Relaxed structures: Pa-3 RuSe2(100) on Fd-3m MgAl2O4(100)

1 cell of RuSe2(100) on 1 of MgAl2O4(100), with [010] along [011]; the film is strained by −4.3% and −4.3% in the plane and +1.9% along its normal. The learned potential PET-MAD placed the film on the substrate, for up to three pairs of terminations. DFT then relaxed up to 6 Å on each side of the interface, with the rest of the substrate held and the rest of the film rigid, and the same atoms of each slab alone.

The interface (18 Al, 9 Mg, 36 O, 16 Ru and 32 Se atoms), relaxed in r2SCAN+rVV10:
111
Lattice="5.7005 0 0 0 5.7005 0 0 0 56" pbc="T T F"
O 1.285 3.203 6.684
O 4.088 4.568 7.232
Al 5.66 3.941 7.317
Mg 2.751 3.095 7.855
O 5.614 1.124 8.928
O 2.785 1.272 9.034
Al 4.183 5.614 8.967
O 0.094 4.374 9.058
Al 1.347 0.054 9.292
O 2.715 4.439 9.303
Mg 0.008 2.702 10.098
O 4.086 0.012 10.977
O 1.56 0.078 11.096
Al 2.87 1.448 11.12
Al 2.835 4.282 11.141
O 1.573 2.844 11.243
O 4.125 2.849 11.221
Mg 5.639 5.698 12.143
O 2.85 1.578 13.034
O 2.85 4.122 13.034
Al 1.425 2.85 13.143
Al 4.275 2.85 13.143
O 0 1.578 13.251
O 0 4.122 13.251
Mg 2.85 0 14.15
O 1.272 2.85 15.05
O 4.429 2.85 15.05
Al 0 1.425 15.158
Al 0 4.275 15.158
O 1.272 0 15.267
O 4.429 0 15.267
Mg 2.85 2.85 16.166
O 0 1.272 17.065
O 0 4.429 17.065
Al 1.425 0 17.174
Al 4.275 0 17.174
O 2.85 1.272 17.282
O 2.85 4.429 17.282
Mg 0 2.85 18.181
O 1.578 0 19.081
O 4.122 0 19.081
Al 2.85 1.425 19.189
Al 2.85 4.275 19.189
O 1.578 2.85 19.297
O 4.122 2.85 19.297
Mg 0 5.649 20.193
O 2.857 1.57 21.096
O 2.852 4.131 21.118
O 5.661 1.566 21.243
Al 1.432 2.834 21.202
Al 4.261 2.868 21.213
O 0.011 4.085 21.337
Mg 2.948 0.018 22.277
Al 5.635 1.348 23.053
O 1.269 2.742 23.071
O 4.427 2.797 23.212
O 1.284 0.053 23.332
Al 0.049 4.2 23.297
O 4.565 5.611 23.332
Mg 2.724 2.893 24.445
Al 1.553 0.062 25.121
O 1.078 4.097 25.204
O 2.757 1.225 25.376
Se 5.567 1.365 26.484
Se 4.029 4.193 26.5
Ru 3.381 0.656 27.325
Ru 0.542 3.525 27.291
Se 2.726 2.856 28.022
Se 1.219 5.689 28.061
Se 4.07 0.008 29.535
Se 5.58 2.865 29.518
Ru 0.55 0.691 30.294
Ru 3.4 3.539 30.295
Se 2.737 1.361 31.053
Se 1.217 4.209 31.053
Se 5.585 1.362 32.566
Se 4.068 4.213 32.568
Ru 3.402 0.689 33.326
Ru 0.549 3.538 33.328
Se 1.216 0.015 34.084
Se 2.732 2.869 34.084
Se 4.066 0.018 35.604
Se 5.581 2.866 35.604
Ru 0.549 0.688 36.36
Ru 3.4 3.544 36.358
Se 2.734 1.367 37.119
Se 1.219 4.211 37.121
Se 5.585 1.362 38.635
Se 4.068 4.213 38.638
Ru 3.402 0.689 39.396
Ru 0.549 3.538 39.397
Se 1.216 0.015 40.154
Se 2.732 2.869 40.154
Se 4.066 0.018 41.673
Se 5.581 2.866 41.674
Ru 0.549 0.688 42.43
Ru 3.4 3.544 42.428
Se 2.734 1.367 43.189
Se 1.219 4.211 43.191
Se 5.58 1.367 44.709
Se 4.074 4.217 44.709
Ru 3.4 0.691 45.475
Ru 0.552 3.542 45.478
Se 2.725 2.847 46.229
Se 1.229 5.698 46.228
Se 5.58 2.811 47.784
Se 4.074 5.663 47.78
Ru 0.608 0.601 48.38
Ru 3.345 3.455 48.38
Se 2.782 1.302 49.323
Se 1.176 4.152 49.323

The strained slab of Pa-3 RuSe2(100) alone (16 Ru and 32 Se atoms), relaxed in r2SCAN+rVV10:
48
Lattice="5.7005 0 0 0 5.7005 0 0 0 36" pbc="T T F"
Se 5.656 1.314 6.593
Se 4.07 4.164 6.595
Ru 3.458 0.603 7.49
Ru 0.568 3.452 7.491
Se 2.778 2.805 8.131
Se 1.247 5.655 8.13
Se 5.614 2.841 9.648
Se 4.112 5.691 9.648
Ru 0.59 0.681 10.408
Ru 3.435 3.532 10.408
Se 2.769 1.353 11.177
Se 1.257 4.203 11.178
Se 5.621 1.358 12.687
Se 4.104 4.209 12.689
Ru 3.437 0.685 13.447
Ru 0.584 3.534 13.448
Se 1.251 0.011 14.205
Se 2.767 2.865 14.205
Se 4.102 0.014 15.725
Se 5.617 2.862 15.725
Ru 0.585 0.684 16.481
Ru 3.435 3.54 16.479
Se 2.77 1.363 17.24
Se 1.254 4.207 17.242
Se 5.621 1.358 18.756
Se 4.104 4.209 18.759
Ru 3.437 0.685 19.517
Ru 0.584 3.534 19.518
Se 1.251 0.011 20.275
Se 2.767 2.865 20.275
Se 4.102 0.014 21.794
Se 5.617 2.862 21.795
Ru 3.435 3.54 22.548
Ru 0.585 0.684 22.551
Se 2.77 1.363 23.31
Se 1.254 4.207 23.312
Se 5.616 1.363 24.83
Se 4.11 4.213 24.83
Ru 3.436 0.687 25.596
Ru 0.588 3.538 25.599
Se 1.265 5.694 26.349
Se 2.761 2.843 26.35
Se 5.616 2.807 27.905
Se 4.109 5.659 27.901
Ru 0.643 0.597 28.501
Ru 3.381 3.451 28.5
Se 2.817 1.298 29.444
Se 1.211 4.148 29.444
